Relaxed point defects in GaAl3P4 (P63mc)

Each is one defect in a periodic cell, named by the atoms that it adds and removes. Nearby atoms may have rearranged, and its site needn't be the most stable one. Unless it was free, the lattice is the bulk crystal's, which may come from another functional.

One interstitial Ga atom (Al18Ga7P24, charge +3), loosely relaxed in r2SCAN:
49
Lattice="3.8621 -6.6893 6.35 -7.7241 0 6.35 -3.8621 -6.6893 -6.35" pbc="T T T"
Al -5.789 -7.777 -3.153
Al -1.924 -7.758 -3.161
P -5.789 -7.828 -0.79
P -1.916 -7.773 -0.799
P -3.889 -4.445 -0.798
Al -1.897 -12.255 -0.005
Ga -7.707 -8.915 0.046
Al -3.838 -8.878 -0.007
Ga -0.02 -8.9 0.04
Al -9.668 -5.596 -0.011
Al -5.781 -5.602 -0.015
Al -1.972 -5.557 -0.012
Ga -3.864 -2.25 0.049
Al -0.019 -2.186 -0.005
P -1.919 -12.252 2.359
P -7.717 -8.854 2.403
P -3.865 -8.878 2.37
P -0.025 -8.895 2.4
P -9.682 -5.532 2.352
P -5.782 -5.527 2.365
P -1.923 -5.546 2.367
P -3.833 -2.221 2.41
P 0.015 -2.165 2.357
Ga -3.757 -11.064 3.166
Al -0.011 -11.112 3.188
Al -7.715 -11.03 3.244
Al -5.783 -7.757 3.173
Al -1.937 -7.765 3.177
Al 1.851 -7.799 3.24
Ga -7.741 -4.547 3.164
Al -3.852 -4.443 3.18
Ga -0.091 -4.336 3.166
Al -5.713 -1.125 3.242
P -3.869 -11.226 5.515
P -7.803 -4.391 5.51
P 0.087 -4.406 5.514
P -7.702 -11.125 5.579
P -5.791 -7.784 5.573
P -1.941 -7.801 5.578
P 1.904 -7.787 5.579
P -3.854 -4.482 5.589
P -5.787 -1.139 5.58
Al -5.92 -5.499 6.248
Al -3.873 -9.033 6.252
Al -1.795 -5.518 6.251
Ga -3.861 -6.637 7.591
P -3.864 -8.805 8.693
P -5.756 -5.554 8.704
P -1.953 -5.57 8.705

One interstitial Ga atom (Al18Ga7P24, charge +1), loosely relaxed in r2SCAN:
49
Lattice="3.8621 -6.6893 6.35 -7.7241 0 6.35 -3.8621 -6.6893 -6.35" pbc="T T T"
Al -5.784 -7.761 -3.169
Al -1.937 -7.761 -3.165
P -5.783 -7.804 -0.794
P -1.934 -7.783 -0.791
P -3.873 -4.447 -0.791
Al -1.908 -12.25 -0.005
Ga -7.721 -8.891 0.013
Al -3.854 -8.897 0.011
Ga -0.02 -8.91 0.013
Al -9.662 -5.581 -0.004
Al -5.779 -5.587 0.014
Al -1.957 -5.564 0.015
Ga -3.854 -2.228 0.014
Al -0.008 -2.212 -0.002
P -1.906 -12.227 2.365
P -7.727 -8.853 2.385
P -3.858 -8.888 2.386
P -0.012 -8.887 2.382
P -9.672 -5.545 2.365
P -5.79 -5.545 2.39
P -1.941 -5.53 2.39
P -3.843 -2.19 2.382
P 0.004 -2.181 2.368
Al -7.72 -11.056 3.196
Ga -3.797 -11.105 3.182
Al 0.003 -11.108 3.186
Al -5.789 -7.774 3.175
Al -1.931 -7.765 3.171
Al 1.889 -7.791 3.207
Ga -7.741 -4.49 3.189
Al -3.867 -4.412 3.176
Ga -0.043 -4.382 3.181
Al -5.753 -1.102 3.203
P -3.852 -11.216 5.539
P -7.786 -4.429 5.549
P 0.06 -4.414 5.538
P -7.71 -11.134 5.553
P -5.807 -7.811 5.552
P -1.921 -7.801 5.556
P 1.929 -7.787 5.563
P -3.858 -4.43 5.558
P -5.799 -1.116 5.558
Al -3.864 -9.017 6.285
Al -5.879 -5.518 6.29
Al -1.838 -5.509 6.288
Ga -3.861 -6.675 7.517
P -3.863 -8.923 8.728
P -5.82 -5.52 8.731
P -1.897 -5.518 8.723

One interstitial Ga atom (Al18Ga7P24, charge +2, atomic moments summing to 0.6 μB), loosely relaxed in r2SCAN:
49
Lattice="3.8621 -6.6893 6.35 -7.7241 0 6.35 -3.8621 -6.6893 -6.35" pbc="T T T"
Al -5.783 -7.771 -3.165
Al -1.93 -7.758 -3.166
P -5.783 -7.812 -0.796
P -1.926 -7.777 -0.798
P -3.88 -4.446 -0.796
Al -1.905 -12.252 -0.005
Ga -7.711 -8.899 0.023
Al -3.846 -8.888 -0.001
Ga -0.023 -8.902 0.025
Al -9.665 -5.586 -0.005
Al -5.779 -5.592 -0.001
Al -1.963 -5.56 0.001
Ga -3.861 -2.239 0.029
Al -0.013 -2.204 -0.004
P -1.916 -12.24 2.362
P -7.722 -8.853 2.389
P -3.864 -8.886 2.376
P -0.02 -8.891 2.39
P -9.675 -5.536 2.36
P -5.785 -5.536 2.377
P -1.933 -5.538 2.378
P -3.839 -2.203 2.393
P 0.013 -2.179 2.362
Ga -3.781 -11.086 3.176
Al -0.005 -11.111 3.185
Al -7.717 -11.037 3.224
Al -5.787 -7.766 3.173
Al -1.937 -7.767 3.174
Al 1.866 -7.797 3.227
Ga -7.739 -4.51 3.175
Al -3.86 -4.424 3.178
Ga -0.062 -4.366 3.171
Al -5.731 -1.117 3.227
P -3.861 -11.219 5.529
P -7.79 -4.414 5.53
P 0.07 -4.412 5.525
P -7.707 -11.129 5.569
P -5.801 -7.8 5.562
P -1.931 -7.801 5.567
P 1.917 -7.788 5.573
P -3.855 -4.448 5.571
P -5.795 -1.125 5.571
Al -3.869 -9.02 6.266
Al -5.89 -5.511 6.262
Al -1.825 -5.514 6.265
Ga -3.86 -6.661 7.592
P -3.865 -8.872 8.714
P -5.783 -5.538 8.716
P -1.928 -5.544 8.714

One interstitial Al atom (Al19Ga6P24, charge +3), loosely relaxed in r2SCAN:
49
Lattice="3.8621 -6.6893 6.35 -7.7241 0 6.35 -3.8621 -6.6893 -6.35" pbc="T T T"
Al -5.78 -7.78 -3.154
Al -1.929 -7.755 -3.159
P -5.786 -7.832 -0.788
P -1.911 -7.766 -0.794
P -3.895 -4.44 -0.791
Al -1.89 -12.254 -0.004
Al -3.833 -8.875 -0.003
Ga -0.019 -8.895 0.049
Al -9.674 -5.603 -0.006
Al -5.778 -5.609 -0.004
Al -1.977 -5.553 -0.001
Al -0.023 -2.183 -0.007
Ga -7.709 -8.91 0.055
Ga -3.866 -2.245 0.059
P -1.921 -12.252 2.36
P -3.868 -8.885 2.376
P -0.029 -8.893 2.411
P -7.717 -8.848 2.413
P -9.685 -5.531 2.356
P -5.784 -5.526 2.377
P -1.923 -5.545 2.38
P -3.833 -2.219 2.42
P 0.019 -2.175 2.354
Ga -7.747 -4.517 3.15
Ga -3.774 -11.082 3.161
Al -0.015 -11.113 3.193
Al -7.713 -11.032 3.233
Al -5.779 -7.754 3.183
Al -1.947 -7.766 3.188
Al 1.859 -7.796 3.227
Al -3.853 -4.444 3.192
Ga -0.061 -4.356 3.153
Al -5.723 -1.123 3.229
P -3.869 -11.251 5.511
P -7.818 -4.383 5.502
P 0.103 -4.399 5.506
P -7.697 -11.12 5.574
P -5.769 -7.773 5.598
P -1.962 -7.786 5.605
P 1.9 -7.783 5.57
P -3.854 -4.499 5.615
P -5.79 -1.142 5.57
Al -5.944 -5.479 6.248
Al -3.874 -9.071 6.252
Al -1.769 -5.496 6.253
Al -3.86 -6.649 7.505
P -3.865 -8.801 8.677
P -5.731 -5.561 8.684
P -1.974 -5.575 8.685

One interstitial Al atom (Al19Ga6P24, charge +2, atomic moments summing to 0.5 μB), loosely relaxed in r2SCAN:
49
Lattice="3.8621 -6.6893 6.35 -7.7241 0 6.35 -3.8621 -6.6893 -6.35" pbc="T T T"
Al -5.78 -7.773 -3.162
Al -1.93 -7.754 -3.163
P -5.78 -7.815 -0.791
P -1.925 -7.773 -0.793
P -3.885 -4.443 -0.792
Al -1.898 -12.252 -0.005
Ga -7.71 -8.901 0.027
Al -3.842 -8.887 0.006
Ga -0.021 -8.899 0.026
Al -9.668 -5.591 -0.005
Al -5.778 -5.597 0.007
Al -1.969 -5.557 0.008
Ga -3.865 -2.236 0.034
Al -0.016 -2.199 -0.004
P -1.915 -12.242 2.361
P -3.868 -8.891 2.384
P -0.022 -8.891 2.394
P -7.722 -8.848 2.394
P -9.676 -5.534 2.36
P -5.786 -5.535 2.386
P -1.931 -5.539 2.387
P -3.838 -2.206 2.399
P 0.016 -2.178 2.361
Ga -3.794 -11.103 3.169
Al -0.007 -11.111 3.188
Al -7.717 -11.036 3.216
Al -5.786 -7.764 3.183
Al -1.941 -7.769 3.184
Al 1.869 -7.796 3.22
Ga -7.741 -4.491 3.168
Al -3.858 -4.428 3.19
Ga -0.046 -4.372 3.163
Al -5.734 -1.117 3.221
P -3.861 -11.236 5.524
P -7.804 -4.405 5.526
P 0.086 -4.406 5.52
P -7.703 -11.126 5.563
P -5.787 -7.792 5.58
P -1.946 -7.791 5.586
P 1.914 -7.785 5.567
P -3.855 -4.467 5.592
P -5.795 -1.128 5.566
Al -3.871 -9.043 6.261
Al -5.911 -5.501 6.257
Al -1.803 -5.501 6.26
Al -3.859 -6.659 7.551
P -3.865 -8.853 8.696
P -1.947 -5.554 8.696
P -5.766 -5.547 8.697

Ga in place of one P atom (Al18Ga7P23, charge -2), relaxed in r2SCAN:
48
Lattice="3.8621 -6.6893 6.35 -7.7241 0 6.35 -3.8621 -6.6893 -6.35" pbc="T T T"
Al -5.782 -7.781 -3.204
P -5.793 -7.828 -0.85
P -1.934 -7.801 -0.793
P -3.855 -4.47 -0.849
Ga -7.699 -8.929 0.041
Al -3.876 -8.921 -0.007
Ga -0.006 -8.936 0.018
Al -9.632 -5.589 0
Al -5.79 -5.594 -0.005
Al -1.947 -5.56 0.03
Ga -3.877 -2.264 0.006
Al 0.002 -2.249 0.004
P -1.919 -12.246 2.361
P -7.729 -8.934 2.414
P -3.871 -8.938 2.366
P -0.025 -8.888 2.391
Ga -5.752 -5.576 2.363
P -9.672 -5.54 2.365
P -1.915 -5.537 2.405
P -3.833 -2.185 2.376
P 0.021 -2.2 2.378
Al 0.008 -11.127 3.147
Ga -3.86 -11.137 3.156
Al -9.638 -7.759 3.17
Al -5.796 -7.789 3.195
Al -1.972 -7.779 3.172
Ga -7.659 -4.481 3.18
Al -3.869 -4.426 3.191
Ga 0.018 -4.444 3.163
Al -5.79 -1.122 3.166
P -7.719 -11.172 5.545
P -3.857 -11.171 5.511
P 1.925 -7.821 5.544
P -5.792 -7.855 5.587
P -1.953 -7.824 5.556
P -7.751 -4.466 5.591
P -3.845 -4.454 5.584
P 0.006 -4.473 5.553
P -5.782 -1.137 5.552
Al -5.799 -5.591 6.317
Al 1.933 -5.592 6.344
Al -3.875 -8.967 6.385
Al -1.935 -5.586 6.354
P -5.792 -5.567 8.716
P -1.927 -5.574 8.726
P -3.886 -8.892 8.751
Al -5.801 -7.78 9.509
Al -3.866 -4.463 9.509

P in place of one Al atom (Al35Ga12P49, charge +2), relaxed in r2SCAN:
96
Lattice="0 0 -12.6999 0 -13.3786 0 -11.5862 -6.6893 0" pbc="T T T"
Ga -11.565 -15.62 -12.668
Al -7.682 -15.576 -12.664
Al -9.662 -12.259 -12.691
Al -1.936 -12.256 -12.688
Al -5.79 -12.231 -12.679
Al -3.815 -8.889 -12.662
Al -9.652 -5.62 -12.663
P -5.793 -5.574 -12.689
Al -1.933 -5.624 -12.662
Al -0.026 -2.245 -12.679
Ga -3.91 -15.563 -12.646
Ga -7.786 -8.895 -12.646
P -5.8 -5.571 -10.429
P -11.583 -15.611 -10.302
P -7.723 -15.58 -10.308
P -3.862 -15.586 -10.296
P -9.656 -12.262 -10.32
P -5.792 -12.26 -10.309
P -1.932 -12.261 -10.315
P -7.745 -8.929 -10.297
P -3.841 -8.927 -10.307
P -9.672 -5.586 -10.308
P -1.909 -5.586 -10.307
P -0.002 -2.229 -10.309
Ga -7.779 -17.804 -9.552
Al -5.792 -7.859 -9.563
Al -3.816 -4.436 -9.565
Al -9.67 -14.483 -9.503
Al -5.791 -14.481 -9.492
Al -1.919 -14.484 -9.503
Al -7.727 -11.165 -9.503
Ga -3.86 -11.164 -9.497
Ga -11.57 -11.144 -9.497
Al -0.013 -11.144 -9.502
Al -9.665 -7.811 -9.492
Al -1.917 -7.812 -9.494
P -5.794 -7.793 -7.187
P -7.715 -4.459 -7.177
P -3.869 -4.466 -7.188
P -11.584 -17.84 -7.129
P -9.654 -14.493 -7.13
P -5.793 -14.486 -7.125
P -1.934 -14.491 -7.13
P -7.724 -11.148 -7.13
P -3.862 -11.143 -7.127
P -9.658 -7.805 -7.125
P -1.927 -7.803 -7.127
P -0.005 -4.459 -7.126
Ga -7.721 -8.913 -6.351
Al -3.866 -8.91 -6.353
Al -9.646 -5.57 -6.354
Al -5.794 -5.572 -6.398
Ga -3.865 -2.234 -6.355
Ga -11.583 -15.609 -6.334
Al -7.722 -15.609 -6.35
Al -9.66 -12.26 -6.335
Al -5.79 -12.253 -6.334
Al -1.934 -12.259 -6.333
Al -1.937 -5.571 -6.348
Al -0.006 -2.231 -6.336
P -11.583 -15.611 -3.959
P -7.722 -15.616 -3.957
P -9.657 -12.261 -3.954
P -5.79 -12.257 -3.957
P -1.932 -12.262 -3.953
P -7.715 -8.913 -3.96
P -3.869 -8.908 -3.962
P -9.645 -5.571 -3.961
P -5.793 -5.575 -4.014
P -1.942 -5.567 -3.955
P -3.863 -2.238 -3.963
P -0.003 -2.228 -3.959
Al -11.582 -17.836 -3.168
Al -9.659 -14.497 -3.169
Al -5.787 -14.491 -3.186
Al -7.722 -11.144 -3.169
Ga -3.862 -11.144 -3.164
Al -9.652 -7.809 -3.185
Al -5.796 -7.778 -3.206
Al -1.924 -7.807 -3.184
Ga -7.697 -4.476 -3.212
Al -3.889 -4.469 -3.207
Ga -0.003 -4.458 -3.164
Al -1.936 -1.12 -3.17
P -11.55 -17.85 -0.787
P -9.631 -14.517 -0.788
P -5.794 -14.462 -0.804
P -7.717 -11.113 -0.787
P -3.871 -11.107 -0.784
P -9.683 -7.814 -0.802
P -1.903 -7.817 -0.802
P -7.611 -4.518 -0.751
P -0.041 -4.471 -0.785
P -1.959 -1.135 -0.787
P -5.804 -7.685 -0.75
P -3.975 -4.51 -0.75

P in place of one Ga atom (Al36Ga11P49, charge +2), relaxed in r2SCAN:
96
Lattice="0 0 -12.6999 0 -13.3786 0 -11.5862 -6.6893 0" pbc="T T T"
Al -7.72 -15.658 -12.661
Ga -3.862 -15.605 -12.677
Al -5.81 -12.274 -12.679
Al -9.699 -12.222 -12.661
Al -1.986 -12.241 -12.661
Al -3.866 -8.969 -12.661
Ga -7.725 -8.915 -12.674
P 0.001 -8.919 -12.69
Al -5.776 -5.585 -12.679
Al -9.602 -5.549 -12.66
Al -1.887 -5.533 -12.661
Al 0.001 -2.204 -12.679
P 0.001 -8.918 -10.432
P -7.705 -15.617 -10.306
P -5.792 -12.263 -10.308
P -1.954 -12.271 -10.305
P -9.656 -12.237 -10.306
P -11.585 -8.916 -10.309
P -7.723 -8.918 -10.305
P -3.878 -8.927 -10.306
P -9.633 -5.583 -10.305
P -5.793 -5.573 -10.309
P -1.928 -5.549 -10.306
P -3.861 -2.229 -10.308
Al -9.61 -14.465 -9.561
Al 0.001 -11.203 -9.561
Al -1.973 -7.776 -9.559
Al -5.776 -14.488 -9.502
Ga -3.873 -11.153 -9.482
Ga -11.584 -11.136 -9.481
Al -7.71 -11.14 -9.501
Al -9.651 -7.819 -9.501
Al -5.806 -7.798 -9.502
Ga -7.712 -4.465 -9.482
Al -3.874 -4.45 -9.503
Al -1.933 -1.13 -9.503
P -9.663 -14.497 -7.184
P -0.001 -11.14 -7.184
P -1.92 -7.805 -7.183
P -7.722 -17.835 -7.118
P -5.794 -14.494 -7.129
P -1.932 -14.488 -7.13
P -7.725 -11.149 -7.128
P -3.863 -11.148 -7.118
P -9.653 -7.8 -7.129
P -5.791 -7.804 -7.129
P -3.859 -4.46 -7.13
P -0.001 -4.453 -7.118
Al -9.658 -18.944 -6.352
Al -9.66 -12.266 -6.353
Al -3.855 -8.915 -6.353
Ga 0 -8.917 -6.394
Al -7.731 -15.604 -6.348
Ga -3.862 -15.606 -6.329
Al -5.795 -12.264 -6.337
Al -1.929 -12.256 -6.348
Ga -7.724 -8.917 -6.329
Al -5.791 -5.573 -6.338
Al -1.927 -5.576 -6.348
Al 0 -2.221 -6.337
P -9.661 -18.946 -3.961
P -11.585 -15.609 -4.011
P -7.735 -15.598 -3.956
P -9.656 -12.269 -3.962
P -5.794 -12.263 -3.96
P -1.923 -12.255 -3.957
P -11.584 -8.913 -3.961
P -7.722 -8.918 -3.951
P -3.851 -8.909 -3.961
P -5.792 -5.574 -3.961
P -1.929 -5.584 -3.957
P -3.861 -2.229 -3.951
Al -11.584 -17.81 -3.21
Al -9.683 -14.504 -3.211
Al -5.792 -14.493 -3.169
Ga -11.585 -11.145 -3.181
Al -7.723 -11.15 -3.168
Ga -3.864 -11.148 -3.181
Al -9.653 -7.803 -3.167
Al -5.792 -7.804 -3.168
Al -1.902 -7.82 -3.21
Ga -7.721 -4.46 -3.181
Al -3.862 -4.461 -3.17
Al -1.93 -1.114 -3.169
P -9.767 -14.549 -0.753
P -5.826 -14.504 -0.789
P -1.923 -14.46 -0.788
P -7.745 -11.17 -0.787
P -3.886 -11.159 -0.802
P -0.001 -11.029 -0.752
P -1.816 -7.862 -0.751
P -9.662 -7.769 -0.787
P -5.76 -7.815 -0.788
P -7.7 -4.468 -0.801
P -3.839 -4.482 -0.789
P 0 -4.429 -0.802
